Relaxed structures: F-43m SiGe(110) on Fm-3m Ar(111)

6 cells of SiGe(110) on 11 of Ar(111), with [1-1-1] along [2-31]; the film is strained by +2.4% and −4.0% in the plane and +0.3% along its normal. The learned potential PET-MAD placed the film on the substrate, for up to three pairs of terminations. DFT then relaxed up to 6 Å on each side of the interface, with the rest of the substrate held and the rest of the film rigid, and the same atoms of each slab alone.

The interface (Ar77Ge72H12Si72), relaxed in r2SCAN+rVV10:
233
Lattice="-1.8302 9.5098 0 -12.8111 -3.1699 0 0 0 60.48" pbc="T T F"
Ar -11.015 -0.013 7.739
Ar -7.355 -0.013 7.739
Ar -3.694 -0.013 7.739
Ar -12.845 3.157 7.739
Ar -9.185 3.157 7.739
Ar -5.524 3.157 7.739
Ar -1.864 3.157 7.739
Ar -11.015 6.327 7.739
Ar -7.355 6.327 7.739
Ar -3.694 6.327 7.739
Ar -1.864 9.497 7.739
Ar -11.024 -2.132 10.827
Ar -12.854 1.038 10.827
Ar -9.193 1.038 10.827
Ar -5.533 1.038 10.827
Ar -1.873 1.038 10.827
Ar -11.024 4.208 10.827
Ar -7.363 4.208 10.827
Ar -3.703 4.208 10.827
Ar -9.193 7.378 10.827
Ar -5.533 7.378 10.827
Ar -1.873 7.378 10.827
Ar -12.811 -1.057 13.967
Ar -9.151 -1.057 13.967
Ar -5.49 -1.057 13.967
Ar -10.981 2.113 13.967
Ar -7.321 2.113 13.967
Ar -3.66 2.113 13.967
Ar -12.811 5.283 13.967
Ar -9.151 5.283 13.967
Ar -5.49 5.283 13.967
Ar -1.83 5.283 13.967
Ar -3.66 8.453 13.967
Ar -10.981 0 16.956
Ar -7.321 0 16.956
Ar -3.66 0 16.956
Ar 0 0 16.956
Ar -12.811 3.17 16.956
Ar -9.151 3.17 16.956
Ar -5.49 3.17 16.956
Ar -1.83 3.17 16.956
Ar -10.981 6.34 16.956
Ar -7.321 6.34 16.956
Ar -3.66 6.34 16.956
Ar -10.981 -2.113 19.944
Ar -12.811 1.057 19.944
Ar -9.151 1.057 19.944
Ar -5.491 1.057 19.944
Ar -1.83 1.057 19.944
Ar -10.981 4.227 19.944
Ar -7.321 4.227 19.944
Ar -3.66 4.227 19.944
Ar -9.151 7.396 19.944
Ar -5.491 7.396 19.944
Ar -1.83 7.396 19.944
Ar -12.726 -1.037 22.897
Ar -5.388 -1.131 22.989
Ar -7.239 2.018 23.005
Ar -10.852 2.083 23.034
Ar -5.442 5.19 23.002
Ar -12.723 5.253 22.974
Ar -1.814 5.32 22.986
Ar -9.06 5.269 23.073
Ar -3.541 2.094 23.158
Ar -3.523 8.502 23.185
Ar -9.056 -1.118 23.517
Ar -12.876 1.023 25.827
Ar -11.524 -2.342 26.009
Ar -5.413 0.805 26.008
Ar -5.348 7.17 25.966
Ar -7.321 3.982 26.089
Ar -11.037 4.241 26.079
Ar -3.61 3.942 26.518
Ar -8.996 7.277 26.636
Ar -9.339 0.829 26.712
Ar -1.572 7.134 27.55
Ar -2.087 0.584 27.599
Ge -10.145 -2.331 29.514
Ge -6.596 1.915 29.455
Ge -9.284 4.532 29.497
Ge -12.931 0.359 29.556
Si -5.68 5.982 29.565
Ge -6.073 8.234 30.269
Si -12.274 -1.823 30.405
Si -6.309 -0.272 30.358
Si -8.726 2.37 30.387
Si -11.418 5.008 30.391
Ge -3.463 5.824 30.415
Si -2.31 3.773 30.454
Si -8.864 5.507 31.75
Si -9.86 -1.345 31.79
Si -3.215 0.197 31.848
Si -12.465 1.314 31.793
Si -6.153 2.819 31.76
Ge -6.439 5.247 31.818
Ge -7.475 -1.636 31.896
Ge -0.852 0.056 31.868
Ge -10.077 1.052 31.855
Ge -3.76 2.526 31.876
Ge -12.754 3.684 31.867
Si -2.272 7.224 31.899
Ge -10.546 -2.4 33.834
Ge -4.133 -0.852 33.83
Si -6.483 -0.555 33.827
Ge -13.273 0.259 33.808
Ge -6.887 1.809 33.824
Si -9.228 2.096 33.848
Si -2.817 3.656 33.821
Ge -9.601 4.47 33.811
Ge -3.216 6.042 33.818
Si -5.563 6.296 33.806
Si -12.872 -2.105 33.882
Si -11.945 4.746 33.859
Ge -7.343 -1.62 35.796
Si -9.676 -1.345 35.796
Ge -0.937 -0.035 35.796
Si -3.271 0.24 35.796
Ge -10.088 1.022 35.796
Si -12.421 1.296 35.796
Ge -3.682 2.607 35.796
Si -6.016 2.881 35.796
Ge -12.833 3.663 35.796
Ge -6.428 5.248 35.796
Si -8.761 5.523 35.796
Si -2.356 7.108 35.796
Ge -10.546 -2.412 37.758
Si -12.879 -2.138 37.758
Ge -4.14 -0.827 37.758
Si -6.473 -0.553 37.758
Ge -13.291 0.229 37.758
Ge -6.885 1.814 37.758
Si -9.219 2.089 37.758
Si -2.813 3.674 37.758
Ge -9.63 4.456 37.758
Si -11.964 4.73 37.758
Ge -3.225 6.041 37.758
Si -5.558 6.315 37.758
Ge -7.343 -1.62 39.719
Si -9.676 -1.345 39.719
Ge -0.937 -0.035 39.719
Si -3.271 0.24 39.719
Ge -10.088 1.022 39.719
Si -12.421 1.296 39.719
Ge -3.682 2.607 39.719
Si -6.016 2.881 39.719
Ge -12.833 3.663 39.719
Ge -6.428 5.248 39.719
Si -8.761 5.523 39.719
Si -2.356 7.108 39.719
Ge -10.546 -2.412 41.681
Si -12.879 -2.138 41.681
Ge -4.14 -0.827 41.681
Si -6.473 -0.553 41.681
Ge -13.291 0.229 41.681
Ge -6.885 1.814 41.681
Si -9.219 2.089 41.681
Si -2.813 3.674 41.681
Ge -9.63 4.456 41.681
Si -11.964 4.73 41.681
Ge -3.225 6.041 41.681
Si -5.558 6.315 41.681
Ge -7.343 -1.62 43.643
Si -9.676 -1.345 43.643
Ge -0.937 -0.035 43.643
Si -3.271 0.24 43.643
Ge -10.088 1.022 43.643
Si -12.421 1.296 43.643
Ge -3.682 2.607 43.643
Si -6.016 2.881 43.643
Ge -12.833 3.663 43.643
Ge -6.428 5.248 43.643
Si -8.761 5.523 43.643
Si -2.356 7.108 43.643
Ge -10.546 -2.412 45.605
Si -12.879 -2.138 45.604
Ge -4.14 -0.827 45.605
Si -6.473 -0.553 45.604
Ge -13.291 0.229 45.605
Ge -6.885 1.814 45.605
Si -9.219 2.089 45.604
Si -2.813 3.674 45.604
Ge -9.63 4.456 45.605
Si -11.964 4.73 45.604
Ge -3.225 6.041 45.605
Si -5.558 6.315 45.604
Ge -7.339 -1.62 47.562
Si -9.674 -1.347 47.563
Ge -0.933 -0.035 47.562
Si -3.268 0.238 47.563
Ge -10.084 1.022 47.562
Si -12.419 1.295 47.563
Ge -3.679 2.607 47.562
Si -6.014 2.88 47.563
Ge -12.829 3.663 47.562
Ge -6.424 5.248 47.562
Si -8.759 5.522 47.563
Si -2.353 7.107 47.563
Ge -10.54 -2.416 49.522
Si -12.875 -2.139 49.523
Ge -4.135 -0.831 49.522
Si -6.469 -0.554 49.523
Ge -13.285 0.226 49.522
Ge -6.88 1.81 49.522
Si -9.214 2.088 49.523
Si -2.809 3.673 49.523
Ge -9.625 4.452 49.522
Si -11.96 4.729 49.523
Ge -3.22 6.037 49.522
Si -5.554 6.314 49.523
Ge -7.348 -1.643 51.447
Ge -0.943 -0.058 51.447
Ge -10.094 0.999 51.447
Ge -3.688 2.584 51.447
Ge -12.839 3.641 51.447
Ge -6.433 5.226 51.447
Si -9.672 -1.332 51.462
Si -3.266 0.253 51.462
Si -12.417 1.31 51.462
Si -6.011 2.894 51.462
Si -8.757 5.536 51.462
Si -2.351 7.121 51.462
H -10.306 -1.941 52.668
H -6.712 -1.018 52.701
H -3.9 -0.356 52.668
H -0.306 0.567 52.701
H -13.051 0.701 52.668
H -9.457 1.624 52.701
H -6.646 2.286 52.668
H -3.051 3.209 52.701
H -12.202 4.265 52.701
H -9.391 4.928 52.668
H -5.797 5.85 52.701
H -2.985 6.513 52.668

The strained slab of F-43m SiGe(110) alone (Ge72H12Si72), relaxed in r2SCAN+rVV10:
156
Lattice="-1.8302 9.5098 0 -12.8111 -3.1699 0 0 0 38.4" pbc="T T F"
Ge -10.259 -2.343 7.66
Ge -3.855 -0.756 7.66
Ge -13.005 0.299 7.659
Ge -6.599 1.885 7.66
Ge -9.344 4.526 7.66
Ge -2.939 6.111 7.66
Si -12.424 -1.882 8.477
Si -6.019 -0.296 8.478
Si -8.764 2.345 8.478
Si -2.358 3.93 8.477
Si -11.508 4.986 8.478
Si -5.104 6.573 8.477
Ge -7.358 -1.613 9.929
Si -9.73 -1.338 9.853
Ge -0.953 -0.029 9.928
Si -3.325 0.248 9.852
Ge -10.103 1.028 9.929
Si -12.475 1.304 9.852
Ge -3.698 2.613 9.928
Si -6.069 2.89 9.853
Ge -12.848 3.669 9.929
Ge -6.442 5.255 9.928
Si -8.814 5.531 9.853
Si -2.409 7.115 9.852
Ge -10.524 -2.389 11.874
Si -12.873 -2.119 11.899
Ge -4.116 -0.805 11.873
Si -6.465 -0.535 11.9
Ge -13.268 0.253 11.873
Ge -6.862 1.837 11.873
Si -9.211 2.107 11.9
Si -2.807 3.692 11.899
Ge -9.608 4.479 11.873
Si -11.957 4.749 11.899
Ge -3.202 6.064 11.873
Si -5.551 6.333 11.899
Ge -7.33 -1.615 13.856
Si -9.663 -1.34 13.856
Ge -0.924 -0.03 13.856
Si -3.258 0.245 13.856
Ge -10.075 1.027 13.856
Si -12.409 1.301 13.856
Ge -3.67 2.612 13.856
Si -6.003 2.886 13.856
Ge -12.82 3.669 13.856
Ge -6.415 5.253 13.856
Si -8.748 5.528 13.856
Si -2.343 7.113 13.856
Ge -10.533 -2.407 15.818
Si -12.866 -2.133 15.818
Ge -4.127 -0.822 15.818
Si -6.46 -0.548 15.818
Ge -13.278 0.234 15.818
Ge -6.872 1.819 15.818
Si -9.206 2.094 15.818
Si -2.8 3.679 15.818
Ge -9.617 4.461 15.818
Si -11.951 4.736 15.818
Ge -3.212 6.046 15.818
Si -5.545 6.32 15.818
Ge -7.33 -1.615 17.78
Si -9.663 -1.34 17.78
Ge -0.924 -0.03 17.78
Si -3.258 0.245 17.78
Ge -10.075 1.027 17.78
Si -12.409 1.301 17.78
Ge -3.67 2.612 17.78
Si -6.003 2.886 17.78
Ge -12.82 3.669 17.78
Ge -6.415 5.253 17.78
Si -8.748 5.528 17.78
Si -2.343 7.113 17.78
Ge -10.533 -2.407 19.741
Si -12.866 -2.133 19.741
Ge -4.127 -0.822 19.741
Si -6.46 -0.548 19.741
Ge -13.278 0.234 19.741
Ge -6.872 1.819 19.741
Si -9.206 2.094 19.741
Si -2.8 3.679 19.741
Ge -9.617 4.461 19.741
Si -11.951 4.736 19.741
Ge -3.212 6.046 19.741
Si -5.545 6.32 19.741
Ge -7.33 -1.615 21.703
Si -9.663 -1.34 21.703
Ge -0.924 -0.03 21.703
Si -3.258 0.245 21.703
Ge -10.075 1.027 21.703
Si -12.409 1.301 21.703
Ge -3.67 2.612 21.703
Si -6.003 2.886 21.703
Ge -12.82 3.669 21.703
Ge -6.415 5.253 21.703
Si -8.748 5.528 21.703
Si -2.343 7.113 21.703
Ge -10.533 -2.407 23.665
Si -12.866 -2.133 23.665
Ge -4.127 -0.822 23.665
Si -6.46 -0.548 23.665
Ge -13.278 0.234 23.665
Ge -6.872 1.819 23.665
Si -9.206 2.094 23.665
Si -2.8 3.679 23.665
Ge -9.617 4.461 23.665
Si -11.951 4.736 23.665
Ge -3.212 6.046 23.665
Si -5.545 6.32 23.665
Ge -7.326 -1.615 25.622
Si -9.661 -1.341 25.624
Ge -0.92 -0.03 25.622
Si -3.255 0.244 25.624
Ge -10.071 1.027 25.622
Si -12.406 1.3 25.624
Ge -3.666 2.612 25.622
Si -6.001 2.885 25.624
Ge -12.816 3.668 25.622
Ge -6.411 5.253 25.622
Si -8.746 5.527 25.624
Si -2.34 7.112 25.624
Ge -10.527 -2.411 27.582
Si -12.862 -2.134 27.584
Ge -4.122 -0.826 27.582
Si -6.456 -0.549 27.584
Ge -13.273 0.231 27.582
Ge -6.867 1.816 27.582
Si -9.201 2.093 27.584
Si -2.796 3.678 27.584
Ge -9.612 4.457 27.582
Si -11.947 4.734 27.584
Ge -3.207 6.042 27.582
Si -5.541 6.319 27.584
Ge -7.335 -1.637 29.508
Si -9.659 -1.327 29.522
Ge -0.93 -0.052 29.508
Si -3.253 0.258 29.522
Ge -10.081 1.004 29.508
Si -12.404 1.315 29.522
Ge -3.675 2.589 29.508
Si -5.998 2.9 29.522
Ge -12.826 3.646 29.508
Ge -6.42 5.231 29.508
Si -8.743 5.541 29.522
Si -2.338 7.126 29.522
H -10.293 -1.935 30.728
H -3.888 -0.351 30.728
H -13.038 0.706 30.728
H -6.633 2.291 30.728
H -9.378 4.933 30.728
H -2.972 6.518 30.728
H -6.699 -1.013 30.761
H -0.293 0.572 30.761
H -9.444 1.629 30.761
H -3.038 3.214 30.761
H -12.189 4.27 30.761
H -5.784 5.855 30.761
